Relaxed structures from a DFT study of interstitial Ni at the 30° Shockley partial in Si (Fd-3m)

They can include metastable forms and reference structures, such as a clean host or a free molecule. Learned potentials proposed many of the starting structures, and made any amorphous part.

The defect in the dipole's cell (NiSi576), relaxed in r2SCAN:
577
Lattice="20.5541 -18.8822 0.9265 19.5229 18.8822 -0.7957 0 0 15.3992" pbc="T T T"
Si 11.993 9.03 -0.319
Si 27.567 9.823 -0.264
Si 16.5 5.888 -0.151
Si 25.384 6.667 -0.176
Si 25.363 9.016 -0.184
Si 14.233 9.81 -0.203
Si 14.259 12.178 -0.182
Si 16.55 3.532 -0.085
Si 23.229 3.53 -0.072
Si 23.173 5.882 -0.124
Si 18.726 6.667 -0.122
Si 18.707 9.024 -0.138
Si 20.931 9.806 -0.133
Si 20.939 12.163 -0.105
Si 23.159 12.948 -0.131
Si 16.502 12.953 -0.116
Si 23.194 15.305 -0.065
Si 21.02 2.74 -0.047
Si 16.56 15.312 -0.043
Si 18.802 16.106 -0.017
Si 12.378 -0.411 0.14
Si 18.911 -0.398 0.082
Si 14.55 0.389 0.068
Si 21.115 0.386 0.061
Si 12.422 -2.779 0.266
Si 25.751 -2.758 0.257
Si 28.089 -6.657 0.404
Si 10.288 -6.036 0.436
Si 10.284 -3.727 0.437
Si 30.339 -3.444 0.433
Si 30.326 -5.835 0.502
Si 8.048 -6.727 0.556
Si 5.877 -2.773 0.672
Ni 29.51 1.49 0.667
Si 32.607 -2.716 0.823
Si 5.951 -0.392 0.85
Si 3.787 0.41 0.941
Si 39.551 -0.408 1.067
Si 37.36 0.397 1.119
Si 4.065 2.764 1.163
Si 6.333 3.53 1.243
Si 32.832 -0.378 1.284
Si 6.377 5.895 1.319
Si 33.152 3.61 1.415
Si 33.141 5.948 1.479
Si 8.626 6.649 1.518
Si 28.693 6.716 1.623
Si 28.688 9.055 1.633
Si 10.876 9.841 1.578
Si 9.185 -0.625 1.717
Si 10.95 2.694 1.68
Si 30.954 2.924 1.699
Si 13.136 5.88 1.68
Si 26.498 5.897 1.744
Si 15.357 9.03 1.736
Si 13.173 3.516 1.762
Si 26.535 3.546 1.794
Si 19.843 5.88 1.811
Si 15.367 6.668 1.758
Si 22.06 6.664 1.802
Si 22.038 9.016 1.789
Si 17.59 9.809 1.784
Si 24.255 9.798 1.751
Si 24.254 12.147 1.776
Si 17.607 12.169 1.812
Si 19.837 12.953 1.829
Si 28.792 -0.385 1.936
Si 17.68 2.744 1.863
Si 24.34 2.751 1.861
Si 19.898 3.526 1.868
Si 19.887 15.31 1.901
Si 22.113 16.107 1.884
Si 15.595 -0.4 2.042
Si 22.262 -0.403 1.981
Si 11.245 0.368 2.037
Si 17.8 0.391 2.004
Si 24.461 0.398 1.962
Si 17.967 -16.115 2.095
Si 20.192 -15.319 2.077
Si 20.177 -3.536 2.113
Si 15.725 -2.754 2.128
Si 22.394 -2.755 2.118
Si 20.241 -12.962 2.15
Si 15.827 -12.154 2.205
Si 22.471 -12.178 2.167
Si 15.824 -9.806 2.23
Si 22.488 -9.818 2.197
Si 18.04 -9.024 2.192
Si 24.721 -9.038 2.244
Si 18.016 -6.672 2.18
Si 24.711 -6.676 2.223
Si 13.57 -5.906 2.243
Si 20.233 -5.89 2.17
Si 13.526 -3.553 2.192
Si 26.914 -3.518 2.22
Si 11.388 -9.066 2.349
Si 26.943 -5.885 2.303
Si 9.169 -2.884 2.328
Si 29.145 -2.695 2.285
Si 30.917 0.61 2.278
Si 29.201 -9.85 2.402
Si 11.375 -6.728 2.371
Si 31.451 -6.658 2.462
Si 6.942 -5.957 2.501
Si 6.961 -3.618 2.547
Si 33.701 -5.904 2.661
Si 33.746 -3.539 2.735
Si 7.256 0.366 2.698
Si 36.015 -2.774 2.816
Si 2.716 -0.406 2.86
Si 0.526 0.399 2.912
Si 36.294 -0.42 3.04
Si 34.132 0.387 3.129
Si 7.478 2.706 3.151
Si 34.212 2.765 3.303
Si 32.03 6.716 3.424
Si 9.748 3.434 3.536
Si 9.753 5.825 3.477
Si 11.993 9.03 3.532
Si 29.791 3.732 3.564
Si 29.787 6.036 3.558
Si 11.988 6.649 3.578
Si 14.232 9.814 3.65
Si 27.581 9.811 3.587
Si 14.318 2.736 3.728
Si 27.656 2.767 3.709
Si 16.494 5.884 3.7
Si 23.18 5.884 3.727
Si 18.721 6.665 3.728
Si 25.39 6.677 3.677
Si 18.707 9.023 3.711
Si 25.367 9.026 3.667
Si 20.931 9.807 3.716
Si 14.253 12.184 3.674
Si 20.945 12.164 3.743
Si 16.496 12.954 3.74
Si 23.168 12.95 3.717
Si 27.69 0.399 3.842
Si 21.021 2.742 3.805
Si 16.543 3.526 3.767
Si 23.227 3.53 3.784
Si 16.549 15.314 3.817
Si 23.215 15.308 3.78
Si 18.789 16.106 3.84
Si 18.951 -0.396 3.921
Si 25.519 -0.398 3.925
Si 14.437 0.386 3.949
Si 21.154 0.389 3.903
Si 21.277 -16.115 3.995
Si 16.892 -15.312 4.047
Si 23.519 -15.321 4.021
Si 19.055 -2.75 4.028
Si 12.225 -0.429 4.047
Si 16.921 -12.956 4.112
Si 23.576 -12.962 4.095
Si 19.14 -12.17 4.085
Si 19.147 -9.814 4.114
Si 21.37 -9.032 4.118
Si 21.351 -6.676 4.103
Si 16.903 -5.892 4.106
Si 23.577 -5.897 4.132
Si 16.848 -3.539 4.053
Si 23.527 -3.541 4.065
Si 12.415 -2.775 4.123
Si 25.748 -2.745 4.106
Si 25.818 -12.187 4.161
Si 12.51 -9.834 4.244
Si 25.844 -9.819 4.183
Si 14.714 -9.028 4.164
Si 14.693 -6.679 4.156
Si 28.085 -9.039 4.299
Si 28.094 -6.66 4.252
Si 10.244 -5.915 4.293
Si 30.332 -5.84 4.349
Si 10.225 -3.554 4.3
Si 30.349 -3.452 4.28
Si 8.045 -6.725 4.408
Si 5.918 -2.792 4.514
Si 6.131 -0.43 4.637
Si 32.629 -2.732 4.656
Si 3.924 0.392 4.745
Si 30.914 0.624 4.72
Si 32.971 -0.398 5.015
Si 39.494 -0.408 4.958
Si 37.302 0.396 5.023
Si 4.085 2.756 5.002
Si 6.347 3.52 5.077
Si 33.136 3.614 5.246
Si 6.386 5.888 5.16
Si 33.142 5.951 5.324
Si 30.934 2.87 5.384
Si 8.631 6.646 5.363
Si 10.876 9.842 5.429
Si 10.922 2.681 5.545
Si 13.127 5.869 5.533
Si 28.693 6.73 5.517
Si 28.686 9.064 5.51
Si 13.159 3.501 5.616
Si 26.544 3.546 5.635
Si 26.499 5.899 5.597
Si 15.361 6.661 5.609
Si 22.06 6.665 5.65
Si 15.356 9.024 5.584
Si 22.037 9.017 5.638
Si 17.59 9.804 5.633
Si 24.252 9.799 5.602
Si 24.249 12.146 5.631
Si 28.978 -0.361 5.694
Si 17.682 2.745 5.711
Si 24.345 2.746 5.714
Si 19.897 3.528 5.718
Si 19.844 5.882 5.659
Si 17.612 12.164 5.659
Si 19.841 12.951 5.676
Si 19.895 15.309 5.744
Si 22.124 16.107 5.724
Si 15.629 -0.401 5.847
Si 17.825 0.393 5.826
Si 24.436 0.393 5.842
Si 20.188 -15.318 5.936
Si 22.242 -0.402 5.859
Si 17.961 -16.116 5.956
Si 20.238 -12.96 6.004
Si 15.828 -12.153 6.05
Si 22.467 -12.173 6.02
Si 22.488 -9.814 6.047
Si 18.039 -9.024 6.044
Si 18.014 -6.672 6.034
Si 20.231 -5.891 6.022
Si 13.533 -3.556 6.041
Si 20.175 -3.536 5.965
Si 15.73 -2.754 5.97
Si 22.392 -2.754 5.971
Si 11.088 0.348 5.987
Si 15.824 -9.805 6.08
Si 24.721 -9.033 6.095
Si 24.715 -6.67 6.071
Si 13.575 -5.908 6.085
Si 26.95 -5.879 6.147
Si 26.919 -3.511 6.064
Si 29.156 -2.693 6.129
Si 11.388 -9.068 6.174
Si 11.379 -6.731 6.172
Si 29.202 -9.853 6.251
Si 31.446 -6.658 6.315
Si 9.143 -2.874 6.306
Si 6.936 -5.959 6.355
Si 6.943 -3.622 6.425
Si 33.691 -5.897 6.518
Si 33.732 -3.528 6.6
Si 35.994 -2.764 6.676
Si 2.779 -0.406 6.657
Si 0.587 0.398 6.722
Si 7.09 0.394 6.652
Si 36.147 -0.4 6.929
Si 9.14 -0.621 6.961
Si 33.936 0.422 7.033
Si 7.449 2.724 7.021
Si 34.161 2.784 7.157
Si 9.746 5.83 7.331
Si 32.03 6.717 7.271
Si 9.732 3.442 7.393
Si 29.849 3.549 7.382
Si 29.83 5.91 7.392
Si 11.985 6.649 7.428
Si 11.993 9.028 7.38
Si 27.565 9.829 7.438
Si 16.5 5.888 7.549
Si 25.382 6.671 7.526
Si 25.362 9.02 7.517
Si 14.233 9.81 7.497
Si 14.259 12.178 7.517
Si 27.844 0.419 7.63
Si 14.33 2.736 7.575
Si 27.66 2.766 7.554
Si 16.55 3.532 7.616
Si 23.227 3.531 7.631
Si 23.172 5.883 7.577
Si 18.725 6.667 7.578
Si 18.707 9.024 7.562
Si 20.931 9.807 7.567
Si 20.94 12.163 7.596
Si 23.159 12.949 7.57
Si 16.501 12.953 7.583
Si 23.194 15.305 7.635
Si 25.632 -0.395 7.736
Si 21.019 2.741 7.654
Si 16.56 15.312 7.656
Si 18.802 16.106 7.683
Si 21.294 -16.116 7.839
Si 12.378 -0.411 7.84
Si 18.911 -0.398 7.782
Si 14.549 0.389 7.767
Si 21.115 0.387 7.762
Si 16.865 -15.318 7.897
Si 23.533 -15.323 7.862
Si 23.583 -12.964 7.939
Si 19.132 -12.173 7.936
Si 16.84 -3.537 7.904
Si 23.532 -3.535 7.913
Si 19.048 -2.751 7.879
Si 16.91 -12.959 7.962
Si 25.825 -12.193 8.005
Si 19.146 -9.816 7.964
Si 25.846 -9.824 8.03
Si 14.708 -9.032 8.015
Si 21.37 -9.032 7.969
Si 14.682 -6.683 8.009
Si 21.355 -6.674 7.953
Si 16.893 -5.891 7.957
Si 23.582 -5.893 7.98
Si 12.421 -2.778 7.966
Si 25.758 -2.746 7.952
Si 12.494 -9.819 8.094
Si 28.084 -9.04 8.148
Si 28.089 -6.659 8.102
Si 10.288 -6.035 8.135
Si 10.283 -3.727 8.136
Si 30.33 -3.445 8.138
Si 30.325 -5.837 8.201
Si 8.047 -6.723 8.257
Si 5.878 -2.773 8.372
Si 32.599 -2.716 8.525
Si 5.952 -0.392 8.55
Si 3.788 0.409 8.641
Si 39.548 -0.408 8.765
Si 37.356 0.397 8.816
Si 4.066 2.764 8.863
Si 6.334 3.53 8.943
Si 32.819 -0.374 8.976
Si 6.377 5.895 9.019
Si 33.119 3.609 9.124
Si 33.135 5.948 9.177
Si 8.626 6.649 9.218
Si 30.911 2.875 9.344
Si 28.699 6.722 9.312
Si 28.687 9.059 9.332
Si 10.877 9.839 9.277
Si 9.185 -0.625 9.417
Si 10.949 2.694 9.38
Si 13.136 5.879 9.38
Si 26.505 5.897 9.439
Si 15.357 9.03 9.436
Si 13.173 3.516 9.462
Si 26.548 3.544 9.485
Si 19.843 5.881 9.512
Si 15.367 6.668 9.458
Si 22.06 6.664 9.503
Si 22.038 9.017 9.489
Si 17.59 9.81 9.483
Si 24.255 9.798 9.452
Si 24.254 12.147 9.477
Si 17.607 12.169 9.512
Si 19.837 12.953 9.529
Si 28.831 -0.381 9.631
Si 24.475 0.391 9.642
Si 17.68 2.744 9.563
Si 24.35 2.745 9.555
Si 19.899 3.526 9.57
Si 19.888 15.31 9.6
Si 22.113 16.107 9.584
Si 15.594 -0.4 9.741
Si 22.27 -0.401 9.677
Si 11.245 0.368 9.737
Si 17.798 0.391 9.703
Si 17.968 -16.116 9.792
Si 20.193 -15.319 9.776
Si 20.241 -12.962 9.85
Si 20.178 -3.535 9.812
Si 15.725 -2.754 9.828
Si 22.395 -2.753 9.817
Si 15.823 -12.157 9.903
Si 22.47 -12.178 9.867
Si 15.822 -9.808 9.929
Si 22.487 -9.819 9.896
Si 18.038 -9.025 9.892
Si 24.72 -9.04 9.943
Si 18.016 -6.673 9.879
Si 24.709 -6.678 9.922
Si 13.57 -5.905 9.942
Si 20.233 -5.89 9.869
Si 13.526 -3.552 9.892
Si 26.903 -3.526 9.918
Si 11.388 -9.064 10.048
Si 26.94 -5.89 10
Si 9.169 -2.884 10.028
Si 29.128 -2.707 9.994
Si 30.888 0.615 9.957
Si 29.201 -9.851 10.102
Si 11.375 -6.726 10.071
Si 31.452 -6.661 10.159
Si 6.942 -5.956 10.202
Si 6.961 -3.617 10.248
Si 33.7 -5.905 10.359
Si 33.745 -3.539 10.433
Si 7.256 0.365 10.398
Si 36.013 -2.774 10.515
Si 2.715 -0.406 10.559
Si 0.524 0.399 10.61
Si 36.289 -0.419 10.736
Si 34.124 0.382 10.826
Si 7.478 2.706 10.851
Si 34.208 2.764 10.995
Si 32.029 6.718 11.122
Si 9.748 3.434 11.236
Si 29.797 3.723 11.226
Si 9.753 5.825 11.177
Si 29.788 6.03 11.246
Si 11.993 9.03 11.231
Si 11.988 6.649 11.277
Si 14.232 9.814 11.349
Si 27.582 9.809 11.288
Si 14.317 2.736 11.428
Si 27.664 2.765 11.404
Si 16.494 5.884 11.4
Si 23.184 5.882 11.425
Si 18.721 6.665 11.428
Si 25.396 6.67 11.375
Si 18.706 9.023 11.411
Si 25.369 9.021 11.366
Si 20.931 9.807 11.416
Si 14.254 12.183 11.372
Si 20.945 12.165 11.443
Si 16.496 12.954 11.439
Si 23.168 12.95 11.417
Si 27.694 0.398 11.521
Si 21.03 2.742 11.503
Si 16.543 3.526 11.467
Si 23.239 3.529 11.481
Si 16.549 15.314 11.515
Si 23.215 15.308 11.48
Si 18.789 16.106 11.539
Si 18.951 -0.396 11.618
Si 25.522 -0.399 11.615
Si 14.437 0.386 11.649
Si 21.154 0.389 11.596
Si 21.278 -16.116 11.694
Si 16.89 -15.314 11.74
Si 23.519 -15.321 11.72
Si 19.055 -2.75 11.726
Si 12.224 -0.429 11.747
Si 16.918 -12.957 11.81
Si 23.576 -12.962 11.795
Si 19.138 -12.172 11.784
Si 19.146 -9.815 11.813
Si 21.369 -9.033 11.818
Si 21.35 -6.677 11.803
Si 16.903 -5.892 11.805
Si 23.576 -5.898 11.831
Si 16.848 -3.539 11.752
Si 23.524 -3.542 11.765
Si 12.415 -2.775 11.823
Si 25.744 -2.746 11.805
Si 25.818 -12.187 11.86
Si 12.509 -9.833 11.943
Si 25.844 -9.82 11.882
Si 14.714 -9.028 11.864
Si 14.693 -6.679 11.855
Si 28.084 -9.039 11.999
Si 28.092 -6.659 11.952
Si 10.245 -5.915 11.993
Si 30.333 -5.845 12.045
Si 10.225 -3.555 12
Si 30.346 -3.458 11.98
Si 8.046 -6.726 12.109
Si 5.918 -2.791 12.214
Si 6.131 -0.429 12.337
Si 32.629 -2.735 12.355
Si 3.923 0.392 12.444
Si 30.934 0.619 12.414
Si 32.982 -0.403 12.724
Si 39.492 -0.407 12.656
Si 37.299 0.396 12.72
Si 4.084 2.756 12.702
Si 6.346 3.52 12.776
Si 33.146 3.616 12.937
Si 6.386 5.888 12.86
Si 30.947 2.878 13.046
Si 33.141 5.952 13.023
Si 8.631 6.647 13.063
Si 10.876 9.842 13.128
Si 10.922 2.68 13.245
Si 13.127 5.869 13.233
Si 28.699 6.717 13.214
Si 28.689 9.056 13.208
Si 13.158 3.501 13.316
Si 26.568 3.533 13.336
Si 26.505 5.889 13.297
Si 15.361 6.661 13.309
Si 22.062 6.663 13.348
Si 15.356 9.024 13.284
Si 22.037 9.016 13.336
Si 17.59 9.805 13.332
Si 24.253 9.796 13.3
Si 24.25 12.145 13.33
Si 28.983 -0.373 13.367
Si 17.684 2.745 13.409
Si 24.359 2.747 13.414
Si 19.9 3.527 13.415
Si 19.845 5.882 13.358
Si 17.611 12.164 13.359
Si 19.841 12.952 13.376
Si 19.895 15.309 13.443
Si 22.123 16.107 13.424
Si 15.63 -0.401 13.546
Si 17.826 0.393 13.524
Si 24.429 0.393 13.529
Si 20.186 -15.318 13.633
Si 22.236 -0.404 13.551
Si 17.959 -16.117 13.651
Si 20.237 -12.96 13.702
Si 15.828 -12.153 13.749
Si 22.466 -12.173 13.72
Si 22.487 -9.814 13.747
Si 18.039 -9.025 13.743
Si 18.013 -6.673 13.733
Si 20.23 -5.892 13.722
Si 13.533 -3.556 13.741
Si 20.173 -3.537 13.664
Si 15.73 -2.754 13.669
Si 22.389 -2.756 13.67
Si 11.088 0.348 13.687
Si 15.824 -9.805 13.779
Si 24.721 -9.034 13.795
Si 24.715 -6.67 13.771
Si 13.576 -5.909 13.785
Si 26.95 -5.877 13.847
Si 26.917 -3.508 13.764
Si 29.159 -2.698 13.827
Si 11.389 -9.069 13.874
Si 11.379 -6.732 13.872
Si 29.202 -9.852 13.951
Si 31.447 -6.657 14.015
Si 9.143 -2.874 14.006
Si 6.936 -5.959 14.056
Si 6.943 -3.622 14.125
Si 33.693 -5.899 14.217
Si 33.735 -3.53 14.297
Si 35.997 -2.766 14.374
Si 2.777 -0.405 14.356
Si 0.585 0.399 14.421
Si 7.09 0.394 14.351
Si 36.154 -0.401 14.632
Si 9.14 -0.621 14.661
Si 33.945 0.418 14.738
Si 7.448 2.724 14.721
Si 34.17 2.778 14.845
Si 9.746 5.831 15.031
Si 32.029 6.711 14.974
Si 9.732 3.442 15.092
Si 29.875 3.554 15.051
Si 29.825 5.905 15.104
Si 11.984 6.65 15.128
Si 27.76 0.351 15.273
Si 14.331 2.736 15.274
Si 27.646 2.754 15.275
Si 25.57 -0.414 15.446
Si 21.291 -16.115 15.538
Si 16.869 -15.317 15.595
Si 23.531 -15.323 15.561
Si 23.582 -12.963 15.638
Si 19.132 -12.174 15.636
Si 16.84 -3.538 15.604
Si 23.525 -3.544 15.612
Si 19.048 -2.751 15.579
Si 16.91 -12.959 15.662
Si 25.824 -12.192 15.705
Si 19.145 -9.817 15.664
Si 25.846 -9.823 15.73
Si 14.707 -9.034 15.715
Si 21.369 -9.034 15.669
Si 14.682 -6.684 15.708
Si 21.352 -6.677 15.652
Si 16.892 -5.892 15.657
Si 23.579 -5.899 15.68
Si 12.493 -9.823 15.794
Si 28.084 -9.038 15.848
